Relaxed surfaces of Bi4SbS7 (Cm)

Miller indices refer to the conventional cell with roughly a = 13.4 Å, b = 4.1 Å, c = 12.1 Å, beta = 105.1°. A slab's termination, or an adsorbate's site, needn't be the most stable one. Unless it was free, the lattice is the bulk crystal's, which may come from another functional.

A (42-1) slab (28 Bi, 49 S and 7 Sb atoms), relaxed in r2SCAN+rVV10 with the first 29 atoms held:
84
Lattice="12.0658 0 0 -5.1957 14.5109 0 0 0 26.6734" pbc="T T F"
Bi 5.448 12.487 11.347
Bi 6.614 0.503 11.456
Bi -0.697 2.092 11.463
Sb 4.088 3.475 11.601
Bi -0.041 6.153 11.599
S 9.386 0.25 12.167
S 6.559 3.31 12.199
S 9.947 4.45 12.2
S 3.843 6.165 12.376
S -2.311 7.983 12.48
S 1.066 9.167 12.452
S -1.695 12.216 12.504
Bi 7.694 6.275 13.088
Bi 3.665 8.802 13.196
Bi -3.646 10.391 13.204
Sb 1.139 11.774 13.341
Bi -2.99 14.452 13.339
S 6.436 8.549 13.908
S 3.61 11.609 13.94
S 6.997 12.75 13.94
S 0.893 14.464 14.117
S -0.065 1.771 14.221
S 3.312 2.955 14.193
S 0.552 6.004 14.245
Bi 9.94 0.063 14.829
Bi 5.911 2.591 14.937
Bi -1.4 4.18 14.945
Sb 3.385 5.563 15.082
Bi -0.744 8.241 15.08
Bi 7.443 11.594 7.378
S -0.749 13.543 7.559
S 1.953 1.657 7.656
Bi 6.56 14.386 7.989
Bi 1.811 13.222 8.065
Sb 4.409 1.455 8.224
Bi 1.309 4.042 8.537
S 5.141 12.15 8.56
S 10.862 2.757 8.85
S 7.366 1.087 8.896
S 4.077 4.337 8.926
S -1.481 6.219 9.083
S -1.014 9.983 9.116
S 1.711 7.182 9.385
Bi 8.799 4.401 9.453
Bi 8.966 8.298 9.597
Bi -2.444 12.106 9.664
Bi 4.336 6.846 9.88
Sb 1.615 9.632 10.008
S 7.123 6.43 10.523
S 1.614 12.46 10.482
S -4.694 14.234 10.492
S 3.972 0.927 10.628
S 4.196 9.607 10.803
S 7.579 10.614 10.757
S 1.335 3.865 11.132
S 8.645 2.388 15.425
S 0.542 10.951 15.59
S -2.387 14.325 15.849
S 5.888 5.274 15.85
S 9.307 6.453 15.869
S -2.892 9.978 16.137
S 3.38 8.112 16.184
Sb 0.58 13.868 16.658
Bi 1.242 1.816 16.849
Bi 3.187 10.914 16.796
Bi -4.312 12.455 16.914
Bi 6.797 8.459 17.082
S 2.962 13.615 17.191
S 2.598 4.744 17.258
S 11.368 0.108 17.352
S 5.821 1.712 17.517
S -0.01 7.823 17.547
S -0.881 3.615 17.623
S 5.807 10.72 17.793
Bi 8.857 2.279 18.035
Bi 5.154 4.758 18.304
Bi -2.018 6.207 18.399
Sb 2.589 7.721 18.507
Bi -1.76 10.214 18.462
S 7.886 4.493 18.872
S 5.219 7.229 19.063
S 2.359 10.066 19.129
S -2.974 12.38 19.104
S 8.546 8.384 19.199

A (001) slab (4 Bi, 7 S and 1 Sb atoms), relaxed in r2SCAN+rVV10 with the first 4 atoms held:
12
Lattice="4.1201 0 0 -2.06 6.5127 0 0 0 24.2474" pbc="T T F"
S 0 4.539 10.43
S 0 1.259 12.06
Bi 2.06 2.991 12.488
S 0 4.619 14.004
S 2.06 5.009 7.281
Sb 0 3.578 8.141
S 2.06 1.579 8.811
Bi 2.06 6.503 9.527
Bi 0 0.034 14.585
S 2.06 1.876 15.037
Bi 0 3.654 16.447
S 2.06 5.248 17.107

A (201) slab (24 Bi, 42 S and 6 Sb atoms), relaxed in r2SCAN+rVV10 with the first 28 atoms held:
72
Lattice="8.2401 0 0 -2.06 14.8179 0 0 0 28.7776" pbc="T T F"
S 2.06 5.394 11.563
S 6.18 5.394 11.563
S 0 14.02 12.222
S 4.12 14.02 12.222
Sb 0 7.055 12.508
Sb 4.12 7.055 12.508
Bi 0 11.389 13.033
Bi 4.12 11.389 13.033
S 2.06 8.783 13.111
S 6.18 8.783 13.111
S 0 2.716 13.391
S 4.12 2.716 13.391
Bi 2.06 14.811 14.027
Bi 6.18 14.811 14.027
S 2.06 12.119 14.646
S 6.18 12.119 14.646
S 0 6.072 14.858
S 4.12 6.072 14.858
Bi 2.06 3.501 14.993
Bi 6.18 3.501 14.993
Bi 2.06 7.936 15.704
Bi 6.18 7.936 15.704
S 2.06 0.873 15.784
S 6.18 0.873 15.784
S 0 9.577 16.555
S 4.12 9.577 16.555
S 0 3.384 17.215
S 4.12 3.384 17.215
S 2.077 9.323 7.266
S 6.165 9.323 7.267
Sb 1.452 2.072 7.632
Sb 6.793 2.084 7.627
S 0.007 4.184 7.888
S 4.123 5.08 8.204
S -0.005 13.528 8.193
S 4.123 13.521 8.194
Bi 0.002 10.558 8.631
Bi 4.121 10.571 8.605
Bi 2.048 7.051 8.782
Bi 6.197 7.053 8.782
Bi 2.056 13.898 9.894
Bi 6.183 13.886 9.927
S 1.988 1.855 9.985
S 6.252 1.856 9.978
S 4.119 8.269 10.001
S 0.003 8.33 10.098
Bi 4.121 3.848 10.478
S 2.042 11.395 10.655
S 6.199 11.377 10.662
Bi 0.001 3.697 10.823
Sb 2.065 11.171 17.576
Sb 6.181 11.171 17.578
S 0 12.947 18.122
S 4.119 12.951 18.124
Bi 0 0.859 18.449
S 2.068 7.076 18.392
S 6.173 7.082 18.398
Bi 4.121 0.839 18.476
Bi 2.064 4.321 19.083
Bi 6.177 4.326 19.082
S 2.058 1.739 19.923
S 6.182 1.74 19.922
Bi 0.007 7.702 19.875
Bi 4.115 7.72 19.889
S 2.07 10.304 19.875
S 6.172 10.308 19.878
Bi -0.003 12.437 20.641
Bi 4.124 12.434 20.642
S 0.001 5.163 20.73
S 4.12 5.166 20.729
S 2.058 14.114 20.896
S 6.182 14.114 20.895

A (51-3) slab (24 Bi, 42 S and 6 Sb atoms), relaxed in r2SCAN+rVV10 with the first 29 atoms held:
72
Lattice="12.1864 0 0 0.1345 12.065 0 0 0 26.8893" pbc="T T F"
Bi 8.703 0.749 11.29
Bi 3.474 10.606 11.26
Bi 1.898 2.888 11.376
S 2.719 6.763 11.367
S 4.55 3.451 11.536
S 11.466 1.35 11.623
Sb 5.417 6.274 11.981
S 6.042 8.738 12.149
S 7.999 5.469 12.511
Bi 8.77 8.06 12.879
S 2.469 0.803 13.081
S 9.512 10.823 13.136
Bi 12.178 11.348 13.333
Bi 5.221 1.491 13.363
Bi 10.602 3.63 13.449
S 11.423 7.505 13.44
S 1.068 4.193 13.609
S 7.984 2.092 13.696
Sb 1.935 7.017 14.054
S 2.56 9.481 14.222
S 4.516 6.211 14.584
Bi 5.288 8.802 14.952
S 11.173 1.546 15.154
S 6.029 11.566 15.209
Bi 8.561 0.025 15.406
Bi 1.738 2.234 15.436
Bi 7.12 4.372 15.522
S 7.941 8.247 15.513
S 9.772 4.935 15.682
Bi 8.524 0.988 7.505
S 6.371 11.857 7.645
S 11.414 2.164 7.666
Sb 12.139 4.487 8.085
S 0.86 7.557 8.172
S 2.313 4.022 8.575
Bi 3.15 6.663 8.784
S 4.072 9.418 8.965
S 9.702 11.286 9.079
Bi 12.137 0.113 9.158
S 6.387 6.597 9.215
Bi 5.236 1.675 9.275
S 7.901 2.647 9.387
Bi 6.588 9.231 9.492
S 2.751 0.611 9.696
Sb 8.739 5.729 9.725
S 9.499 8.039 10.157
S 11.5 4.729 10.469
Bi 12.214 7.404 10.706
S 0.774 10.12 11.073
S 6.084 12.054 11.203
S 4.57 2.881 15.973
Sb 10.879 7.681 16.14
S 11.419 10.232 16.374
S 1.092 6.85 16.572
S 2.652 0.114 17.013
Bi 2.143 9.472 17.106
S 7.856 2.212 17.317
S 4.624 8.761 17.494
Bi 5.369 0.809 17.628
Bi 10.528 3.257 17.668
S 1.279 3.373 17.943
S 6.618 5.479 17.908
Bi 3.819 4.437 18.01
Sb 7.707 8.541 18.053
S 8.185 10.952 18.178
S 9.983 7.61 18.604
Bi 10.933 10.407 18.937
S 11.192 0.963 19.187
Bi 1.612 0.899 19.291
Bi 7.93 3.837 19.365
S 4.497 2.559 19.556
S 1.376 10.191 19.623

A (42-1) slab (28 Bi, 49 S and 7 Sb atoms), relaxed in r2SCAN+rVV10 with the first 29 atoms held:
84
Lattice="12.0658 0 0 -5.1957 14.5109 0 0 0 26.5693" pbc="T T F"
Bi 5.448 12.487 11.347
Bi 6.614 0.503 11.456
Bi -0.697 2.092 11.463
Sb 4.088 3.475 11.601
Bi -0.041 6.153 11.599
S 9.386 0.25 12.167
S 6.559 3.31 12.199
S 9.947 4.45 12.2
S 3.843 6.165 12.376
S -2.311 7.983 12.48
S 1.066 9.167 12.452
S -1.695 12.216 12.504
Bi 7.694 6.275 13.088
Bi 3.665 8.802 13.196
Bi -3.646 10.391 13.204
Sb 1.139 11.774 13.341
Bi -2.99 14.452 13.339
S 6.436 8.549 13.908
S 3.61 11.609 13.94
S 6.997 12.75 13.94
S 0.893 14.464 14.117
S -0.065 1.771 14.221
S 3.312 2.955 14.193
S 0.552 6.004 14.245
Bi 9.94 0.063 14.829
Bi 5.911 2.591 14.937
Bi -1.4 4.18 14.945
Sb 3.385 5.563 15.082
Bi -0.744 8.241 15.08
S -3.736 12.068 7.365
S -0.655 13.646 7.465
S 2.028 1.611 7.599
Bi 6.677 14.309 8.042
Bi 6.918 10.095 8.095
Bi 2.033 13.33 8.115
Sb 4.475 1.505 8.201
Bi 1.069 3.896 8.435
S 10.901 2.474 8.679
S 4.708 12.645 8.782
S -0.866 10.005 8.908
S 7.392 1.21 8.968
S 4.123 4.328 8.985
S -1.391 6.034 8.999
Bi 8.697 4.415 9.423
S 1.747 7.216 9.373
Bi -2.888 8.349 9.541
Bi -1.976 12.257 9.537
Bi 4.363 6.758 9.859
Sb 1.733 9.605 10.014
S 7.202 6.413 10.448
S 1.261 12.519 10.402
S 7.721 10.642 10.508
S -4.619 14.204 10.53
S 3.988 0.941 10.604
S 4.273 9.63 10.82
S 1.306 3.862 11.037
S 8.66 2.388 15.491
S 0.507 10.948 15.564
S 5.881 5.283 15.856
S 9.306 6.479 15.887
S -3.028 10.041 15.911
S -2.433 14.278 15.911
S 3.443 8.136 16.221
Sb 0.549 13.899 16.657
Bi 3.129 10.969 16.81
Bi 1.276 1.765 16.869
Bi -4.374 12.316 16.898
Bi 6.537 8.413 17.154
S 2.933 13.645 17.207
S 2.583 4.78 17.263
S 11.342 0.151 17.366
S 5.703 1.715 17.49
S -0.029 7.927 17.569
S -0.873 3.746 17.759
S 5.722 10.744 17.878
Bi 9.015 2.34 18.098
Bi 5.14 4.737 18.3
Bi -2.11 10.516 18.275
Bi -2.053 6.265 18.402
Sb 2.46 7.756 18.485
S 7.882 4.535 18.845
S 5.208 7.188 19.136
S 8.471 8.6 19.084
S 2.34 10.098 19.139

A (11-2) slab (16 Bi, 28 S and 4 Sb atoms), relaxed in r2SCAN+rVV10 with the first 17 atoms held:
48
Lattice="6.8308 0 0 1.4825 13.3167 0 0 0 27.8374" pbc="T T F"
Bi 6.489 8.41 12.066
S 1.842 1.302 12.159
Bi 3.101 6.157 12.188
S 4.33 10.927 12.258
Bi 6.576 3.839 12.362
Sb 2.209 12.504 13.039
S 7.507 6.414 13.665
S 4.304 4.227 13.815
S 5.229 0.499 13.906
S 7.494 10.109 13.931
S 4.303 7.871 14.118
Bi 2.981 1.863 14.771
Bi 5.247 10.46 15.417
S 0.6 3.353 15.51
Bi 1.859 8.208 15.538
S 3.087 12.978 15.608
Bi 5.334 5.889 15.713
S 6.651 3.87 7.481
S 3.33 6.417 7.512
Bi 7.087 12.348 8.091
Bi 4.321 4.346 8.654
Bi 1.108 6.254 8.798
S 4.669 12.815 8.766
Bi 0.311 1.673 8.927
S 5.866 9.308 9.366
Sb 3.852 10.461 9.744
S 1.897 4.356 10.414
S 8.016 12.137 10.476
S 5.255 2.315 10.566
S 5.473 5.749 10.701
S 1.958 8.133 10.656
Bi 5.704 13.263 11.536
Sb 6.433 1.274 16.623
S 3.015 6.198 16.963
S 6.382 8.558 16.984
S 4.269 2.841 17.252
S 3.15 9.864 17.286
S 5.972 12.219 17.319
Bi 1.722 4.032 18.163
S 0.738 1.508 18.764
S 6.322 5.432 18.763
Bi 7.636 10.316 19.024
Bi 3.929 8.039 19.098
Bi 4.213 12.224 19.212
Sb 5.038 3.524 19.593
S 3.104 4.778 20.311
S 1.742 8.329 20.344
S 5.303 10.13 20.373

A (201) slab (24 Bi, 42 S and 6 Sb atoms), relaxed in r2SCAN+rVV10 with the first 32 atoms held:
72
Lattice="8.2401 0 0 -2.06 14.8179 0 0 0 29.4371" pbc="T T F"
Bi 0 3.753 11.371
Bi 4.12 3.753 11.371
S 2.06 11.509 11.451
S 6.18 11.509 11.451
S 2.06 5.394 12.222
S 6.18 5.394 12.222
S 0 14.02 12.882
S 4.12 14.02 12.882
Sb 0 7.055 13.167
Sb 4.12 7.055 13.167
Bi 0 11.389 13.693
Bi 4.12 11.389 13.693
S 2.06 8.783 13.771
S 6.18 8.783 13.771
S 0 2.716 14.05
S 4.12 2.716 14.05
Bi 2.06 14.811 14.686
Bi 6.18 14.811 14.686
S 2.06 12.119 15.305
S 6.18 12.119 15.305
S 0 6.072 15.517
S 4.12 6.072 15.517
Bi 2.06 3.501 15.652
Bi 6.18 3.501 15.652
S 2.06 0.873 16.444
S 6.18 0.873 16.444
Bi 2.06 7.936 16.364
Bi 6.18 7.936 16.364
S 0 9.577 17.215
S 4.12 9.577 17.215
S 0 3.384 17.874
S 4.12 3.384 17.874
S 0.147 1.072 7.84
S 2.091 9.509 7.963
S 6.166 9.479 8.004
Sb 2.258 2.263 8.207
Sb 6.542 2.742 8.216
S -0.197 4.668 8.787
S 0.043 13.309 8.828
S 4.066 13.411 8.815
S 4.18 4.939 8.955
Bi 2.13 7.187 9.318
Bi -0.073 10.546 9.433
Bi 4.187 10.632 9.382
Bi 6.103 6.759 9.52
Bi 6.189 14.038 10.337
S 6.179 1.946 10.522
Bi 2.034 13.935 10.52
S 2.073 1.943 10.634
S 0.081 8.121 10.688
S 4.072 8.217 10.701
Sb 2.063 11.202 18.146
Sb 6.187 11.223 18.229
Bi 4.109 0.967 18.754
S 4.096 12.896 18.828
S 0.052 12.98 18.782
S 1.98 6.979 19.041
S 6.257 6.956 19.02
Bi -0.005 0.668 19.288
Bi 6.32 4.221 19.893
Bi 1.913 4.26 19.878
Bi 4.126 7.501 20.438
Bi -0.104 8.352 20.393
S 2.188 1.561 20.534
S 6.031 1.568 20.539
S 6.244 10.32 20.52
S 1.954 10.363 20.536
Bi 0.274 12.539 21.281
Bi 3.959 12.544 21.358
S -0.003 4.805 21.534
S 4.122 5.124 21.457
S 6.163 14.024 21.56

A (510) slab (20 Bi, 35 S and 5 Sb atoms), relaxed in r2SCAN+rVV10 with the first 23 atoms held:
60
Lattice="12.1864 0 0 -1.6049 11.6389 0 0 0 25.0264" pbc="T T F"
S 2.551 9.458 10.894
S 6.245 0.818 11
S 7.785 7.743 11.095
Bi 10.513 6.779 11.35
Bi 5.217 9.796 11.341
S 0.98 6.01 11.528
Bi 8.863 2.25 11.613
S 6.259 4.306 11.803
Sb 3.678 5.27 11.785
S 7.828 11.216 11.941
S 11.515 2.641 12.049
Bi -0.001 0.008 12.547
S -0.932 8.978 13.043
S 2.762 0.338 13.149
S 4.303 7.263 13.244
Bi 7.031 6.299 13.499
Bi 1.735 9.316 13.49
S 9.684 5.53 13.677
Bi 5.38 1.77 13.762
Sb 0.195 4.79 13.934
S 2.777 3.825 13.952
S 4.346 10.736 14.09
S 8.033 2.16 14.198
S 7.892 7.195 7.446
Sb 10.095 6.224 7.567
S 4.143 0.614 7.677
S 0.949 4.978 7.749
S 6.361 3.583 8.017
Bi 3.65 3.927 8.005
Bi 6.656 1.008 8.34
S 5.859 9.805 8.812
S 9.667 1.279 8.903
S 11.065 8.044 8.944
S 4.227 6.252 9.102
Bi 1.54 7.037 9.117
Sb 7.04 5.796 9.44
Bi 8.338 10.313 9.442
Bi -0.054 2.551 9.46
S 9.576 4.767 9.59
S 0.71 0.009 9.683
Bi 3.356 0.392 10.113
S 2.683 3.034 10.243
Bi 7.173 11.279 14.902
S 7.927 8.556 15.023
S 11.451 0.093 15.218
S 1.127 6.836 15.273
Bi 2.242 1.12 15.636
Bi 3.665 5.807 15.815
S 6.595 5.127 15.854
Bi 10.368 9.106 15.98
Sb 9.021 4.647 16.067
S -0.131 3.656 16.208
S 0.988 10.259 16.241
S 4.674 1.818 16.268
Bi 3.836 10.429 16.78
S 9.754 6.578 17.344
S 4.088 7.976 17.336
S 6.467 11.084 17.387
Bi 1.072 5.51 17.513
Bi 7.747 8.559 17.581

A (101) slab (24 Bi, 42 S and 6 Sb atoms), relaxed in r2SCAN+rVV10 with the first 28 atoms held:
72
Lattice="8.2401 0 0 0 19.6452 0 0 0 25.7569" pbc="T T F"
S 2.06 18.415 10.996
S 6.18 18.415 10.996
S 0 2.466 11.233
S 4.12 2.466 11.233
S 0 6.085 11.799
S 4.12 6.085 11.799
Bi 2.06 8.102 12.144
Bi 6.18 8.102 12.144
Bi 2.06 16.077 12.448
Bi 6.18 16.077 12.448
S 0 9.906 12.55
S 4.12 9.906 12.55
Bi 0 19.639 12.54
Bi 4.12 19.639 12.54
Bi 2.06 3.632 12.583
Bi 6.18 3.632 12.583
Sb 2.06 11.752 13.041
Sb 6.18 11.752 13.041
S 0 13.577 13.186
S 4.12 13.577 13.186
S 0 17.193 13.823
S 4.12 17.193 13.823
S 2.06 1.292 14.016
S 6.18 1.292 14.016
S 0 4.084 14.761
S 4.12 4.084 14.761
S 2.06 7.78 14.998
S 6.18 7.78 14.998
S 6.135 16.607 7.427
S 1.995 16.739 7.383
S 8.048 12.586 7.536
Bi 3.875 12.002 7.628
S 6.354 0.786 8.24
S 1.992 0.833 8.267
Bi 0.015 2.42 8.496
Bi 1.861 14.031 8.51
Bi 4.128 2.508 8.563
Bi 6.065 13.951 8.724
Bi 4.055 17.588 8.804
Bi 8.154 17.669 8.828
S 2.335 4.562 9.007
S 6.014 4.554 9.146
Sb 4.164 6.179 9.296
Sb 0.011 6.618 9.332
S 6.531 8.45 9.416
S 1.877 8.343 9.488
Bi 0.108 10.702 9.65
S 2.695 11.902 9.948
S 4.054 15.502 10.422
S 6.17 11.964 10.546
S 8.202 15.584 10.522
S 2.03 11.35 15.427
Bi 4.245 13.333 15.814
Bi 8.117 13.354 15.824
S 6.134 15.158 15.849
S 6.451 11.414 15.931
S 2.376 15.212 16.211
Bi 8.09 1.83 16.275
Bi 4.093 1.95 16.283
Bi 6.196 5.552 16.379
Sb 3.865 17.132 16.388
Sb 8.208 17.321 16.49
Bi 2.024 5.318 16.563
Bi 0.246 8.888 16.603
Bi 3.858 8.879 16.601
S 2.02 18.778 16.607
S 6.622 19.006 16.848
S 6.145 2.839 17.71
S 2.07 2.863 17.748
S 8.218 6.533 17.891
S 4.141 6.563 17.857
S 2.062 9.473 18.35

A (10-1) slab (24 Bi, 42 S and 6 Sb atoms), relaxed in r2SCAN+rVV10 with the first 28 atoms held:
72
Lattice="8.2401 0 0 0 15.1482 0 0 0 29.1983" pbc="T T F"
Bi 2.06 10.835 12.113
Bi 6.18 10.835 12.113
S 2.06 3.242 12.201
S 6.18 3.242 12.201
S 0 9.229 13.248
S 4.12 9.229 13.248
S 0 0.085 13.365
S 4.12 0.085 13.365
Bi 2.06 6.995 13.465
Bi 6.18 6.995 13.465
Sb 0 2.556 13.985
Sb 4.12 2.556 13.985
S 0 5.511 14.428
S 4.12 5.511 14.428
S 2.06 11.872 14.711
S 6.18 11.872 14.711
Bi 2.06 14.676 15.335
Bi 6.18 14.676 15.335
Bi 0 10.406 15.727
Bi 4.12 10.406 15.727
S 2.06 2.219 15.784
S 6.18 2.219 15.784
S 2.06 8.192 15.944
S 6.18 8.192 15.944
Bi 0 6.526 16.997
Bi 4.12 6.526 16.997
S 0 14.081 17.085
S 4.12 14.081 17.085
Bi 8.232 14.34 6.917
S 0.007 7.269 7.086
S 2.002 4.484 8.547
S 6.238 4.49 8.551
S 1.852 13.825 8.64
Sb 1.844 6.984 8.727
Sb 6.424 6.985 8.718
S 6.386 13.821 8.653
Bi 4.121 11.671 8.886
Bi 8.237 11.779 8.876
S 4.119 1.299 9.458
S 8.239 1.485 9.526
S 2.175 10.001 9.47
S 6.067 10.006 9.453
Bi 0 3.995 10.349
Bi 4.109 4.18 10.365
S 0.011 7.031 10.506
Bi 2.09 0.389 10.824
Bi 6.147 0.404 10.837
S 4.076 6.677 11.083
S 4.119 12.662 11.271
S 0.003 12.519 11.51
S 2.059 4.895 17.682
S 6.177 4.728 17.912
S 6.197 10.781 18.203
Bi 4.153 1.769 18.385
Bi 8.211 1.773 18.391
S 2.055 10.396 18.572
Sb 6.189 13.154 18.97
Sb 2.065 13.342 19.062
S 2.063 0.686 19.715
S 4.252 7.38 19.731
S 8.107 7.385 19.697
S 6.181 0.936 19.774
Bi 2.063 5.634 20.309
Bi 6.181 5.687 20.298
Bi 0.162 10.23 20.413
Bi 3.951 10.226 20.415
S 0.219 3.571 20.521
S 3.903 3.577 20.517
S 0.037 12.938 20.642
S 4.084 12.935 20.639
S 2.059 9.852 22.109
Bi 2.062 3.074 22.265

A (51-4) slab (24 Bi, 42 S and 6 Sb atoms), relaxed in r2SCAN+rVV10 with the first 29 atoms held:
72
Lattice="12.1864 0 0 -3.3478 12.974 0 0 0 27.3267" pbc="T T F"
S 7.984 2.78 11.575
S 6.029 12.374 11.555
Bi 5.288 9.605 11.743
Bi 8.696 12.923 11.666
S 4.516 6.988 11.794
S 7.941 9.147 12.386
S -0.922 11.222 12.841
Bi 7.12 5.323 13.013
S 11.173 2.474 13.102
S 9.772 5.904 13.081
Sb -1.547 8.763 13.069
Bi 1.738 3.198 13.27
S 5.895 0.464 13.482
S 4.502 3.844 13.503
Bi 8.561 1.013 13.593
S 1.034 8.052 13.722
Bi 1.805 10.668 13.671
S 4.458 10.211 14.313
S 7.782 12.286 14.769
Bi 3.637 6.387 14.941
S 7.69 3.538 15.029
S 6.29 6.968 15.009
Sb 7.157 9.827 14.997
Bi 10.442 4.262 15.198
S 2.412 1.528 15.41
S 1.019 4.908 15.43
Bi 5.079 2.077 15.521
S 9.738 9.116 15.649
Bi -1.677 11.732 15.599
Bi 5.55 1.956 7.532
S 7.925 2.964 7.614
S 2.746 0.578 7.769
S 6.066 9.167 9.057
Bi 1.952 2.581 9.182
S 4.536 3.694 9.164
S 6.076 0.249 9.401
Bi 8.667 1.223 9.358
Sb 5.423 6.746 9.449
S 9.196 11.421 9.507
Bi -0.379 11.579 9.528
S 11.48 1.784 9.75
Bi 8.591 8.734 9.884
S 7.639 6.056 10.079
S -0.737 8.457 10.443
Bi 10.763 4.179 11.14
S 2.469 10.275 11.138
S 1.024 4.969 11.239
Sb 1.549 7.856 11.213
S 2.539 1.229 11.319
Bi 5.245 2.088 11.341
S 0.803 10.915 16.509
S 7.774 0.325 16.778
S 4.241 4.587 16.985
Sb 3.935 10.73 17.022
S 11.21 2.416 17.104
S 3.017 7.858 17.135
Bi 7.042 5.574 17.228
S 9.828 5.832 17.403
Bi 1.654 3.387 17.469
Bi 0.05 7.215 17.542
S 6.311 10.011 17.524
Bi 7.399 12.711 17.68
S -2.326 12.216 18.176
S 4.526 1.221 18.425
Bi 4.39 6.491 18.804
Sb 0.702 11.825 18.793
S 7.547 3.567 19.099
S 0.811 5.331 19.092
Bi 7.233 0.907 19.249
Bi 10.163 3.558 19.225
S 3.088 11.048 19.415
S 9.906 0.934 20.002

A (51-4) slab (36 Bi, 63 S and 9 Sb atoms), relaxed in r2SCAN+rVV10 with the first 25 atoms held:
108
Lattice="12.1864 0 0 -3.3478 12.974 0 0 0 33.1099" pbc="T T F"
S 7.782 12.286 14.769
Bi 3.637 6.387 14.941
S 7.69 3.538 15.029
S 6.29 6.968 15.009
Sb 7.157 9.827 14.997
Bi 10.442 4.262 15.198
S 2.412 1.528 15.41
S 1.019 4.908 15.43
Bi 5.079 2.077 15.521
S 9.738 9.116 15.649
Bi -1.677 11.732 15.599
S 0.976 11.275 16.241
S 7.647 0.376 16.697
Bi 0.155 7.451 16.869
S 2.807 8.032 16.936
Sb 3.674 10.891 16.925
S 4.208 4.602 16.957
Bi 6.96 5.326 17.126
S 11.117 2.591 17.338
Bi 1.597 3.141 17.449
S 9.723 5.972 17.358
Bi 7.027 12.796 17.526
S 6.256 10.18 17.577
S -2.506 12.339 18.169
S 4.165 1.44 18.624
Bi 5.378 2.091 7.51
S 7.808 3.056 7.641
S 2.655 0.772 7.656
S 6.227 9.172 9.143
S 9.215 11.421 9.087
Bi 1.835 2.658 9.237
S 4.42 3.785 9.209
Bi -0.359 11.605 9.154
S 5.923 0.288 9.288
Bi 8.525 1.249 9.277
Sb 5.741 6.648 9.317
Bi 8.799 8.747 9.562
S 11.373 1.729 9.76
S 7.933 6.088 10.151
S -0.549 8.633 10.49
Sb 1.761 7.795 11.046
S 2.815 10.17 11.028
S 2.439 1.27 11.327
Bi 5.216 2.074 11.319
Bi 10.657 4.018 11.275
S 0.925 4.941 11.254
S 5.927 12.189 11.413
Bi 8.587 12.591 11.36
S 7.975 2.538 11.551
S 4.705 6.767 11.56
Bi 5.31 9.514 11.761
S 8.389 9.444 12.081
Sb -1.486 8.811 12.934
S -0.832 11.257 12.883
Bi 7.151 5.291 12.956
S 9.727 5.939 13.123
Bi 1.725 3.206 13.217
S 11.168 2.392 13.261
S 5.78 0.431 13.437
S 4.505 3.811 13.507
S 1.437 7.923 13.494
Bi 1.75 10.715 13.61
Bi 8.546 0.392 13.717
S 4.565 10.713 14.365
S 0.776 5.717 18.819
S -0.61 9.14 18.812
Bi 8.951 8.468 18.901
Sb 0.088 12.033 18.914
Bi 3.597 6.349 19.13
S 7.814 3.635 19.329
S 6.298 7.067 19.278
Bi 10.507 4.489 19.411
Bi 6.789 0.874 19.457
S 2.798 11.28 19.558
S 5.993 12.951 20.056
S 0.784 2.606 20.535
Bi 5.454 10.363 20.478
S 9.561 6.74 20.796
S 8.195 10.207 20.841
Sb 0.206 0.158 20.893
S 4.403 4.659 21.077
S 3.036 8.119 21.093
Bi 7.087 5.309 21.238
Bi 0.279 8.518 21.434
S -0.807 12.358 21.457
Bi 3.452 2.135 21.568
S 5.909 1.174 22.331
S 9.522 3.712 22.658
S 0.616 6.011 22.805
Sb 9.047 1.036 22.865
S 6.003 7.744 22.984
S 4.784 11.31 22.959
Bi 8.556 8.763 23.105
Bi 3.368 6.599 23.156
S 11.463 0.494 23.404
Bi 0.253 3.242 23.423
Bi 1.481 10.554 23.396
S -0.909 9.344 23.827
S 2.779 2.849 23.984
S 6.32 4.421 24.307
Bi 5.968 9.727 24.572
Sb 5.86 2.075 24.67
S 2.564 8.611 24.713
Bi 8.973 4.204 25.13
S 9.307 6.826 25.066
Bi -0.272 6.87 25.12
S 8.205 1.276 25.222
S -0.45 4.196 25.79

A (31-2) slab (16 Bi, 28 S and 4 Sb atoms), relaxed in r2SCAN+rVV10 with the first 15 atoms held:
48
Lattice="8.9783 0 0 1.1279 12.0129 0 0 0 26.1886" pbc="T T F"
S 3.274 3.296 11.357
Bi 0.469 2.925 11.673
S 6.657 2.465 12.035
Bi 4.058 1.153 12.882
S 5.701 5.944 12.882
S 9.436 7.659 13.037
Sb 6.878 8.679 13.121
S 7.726 11.081 13.146
S 4.161 9.394 13.151
Bi 1.505 10.171 13.222
S 1.384 0.847 13.307
Bi 3.047 5.598 13.34
S 0.438 4.269 14.183
Bi 6.611 3.898 14.499
S 3.821 3.438 14.861
S 2.422 4.322 7.673
Bi 8.974 3.656 7.916
S 5.955 2.483 8.526
Bi 3.257 2.085 8.764
S 0.463 1.494 9.208
Bi 6.589 0.149 9.707
S 8.481 5.056 10.076
Bi 5.864 4.437 10.535
Sb 0.79 7.801 10.529
S 5.231 11.957 10.508
S 3.074 6.83 10.606
S 6.827 8.565 10.646
Bi 4.296 9.261 10.559
S 1.471 10.26 10.637
S 2.899 6.884 15.749
Bi 1.231 2.307 15.845
S 7.53 1.608 15.852
Sb 4.001 9.438 16.137
Bi 7.43 11.016 16.089
S 3.601 0.053 16.199
S 6.279 8.599 16.325
S 9.797 9.776 16.342
Bi 9.448 6.547 16.748
S 6.632 4.926 17.049
Bi 3.949 4.856 17.368
S 1.137 4.174 17.731
Bi 7.1 2.382 18.304
S 0.892 0.685 18.577
S 3.629 9.362 18.594
Sb 1.266 10.365 18.699
S 7.561 11.727 18.734
Bi 3.643 0.118 18.759
S 4.501 2.636 18.822

A (001) slab with O added as an adsorbate (8 Bi, 1 O, 14 S and 2 Sb atoms), relaxed in RPBE with the first 14 atoms held:
25
Lattice="2.0941 6.8924 0 -8.3766 0 0 0 0 24.4002" pbc="T T F"
S -6.282 5.069 5.975
S -2.094 5.069 5.975
Sb -4.187 3.62 6.808
Sb 0.001 3.62 6.808
S -6.283 1.318 7.228
S -2.095 1.318 7.228
Bi -6.283 6.736 8.127
Bi -2.094 6.736 8.127
S -4.188 4.61 9.056
S 0 4.61 9.056
S -4.188 1.418 10.859
S 0 1.418 10.859
Bi -6.282 3.131 11.285
Bi -2.094 3.131 11.285
S -0.187 5.054 12.585
S -4.21 5.148 12.871
Bi -2.016 6.807 13.386
S -2.198 2.13 13.783
S -6.229 2.35 13.811
Bi 0.056 0.631 14.547
Bi 0.139 3.995 15.288
Bi -4.062 4.086 15.261
S -2.112 5.751 15.981
O 0.036 1.972 16.147
S -6.115 5.425 16.392
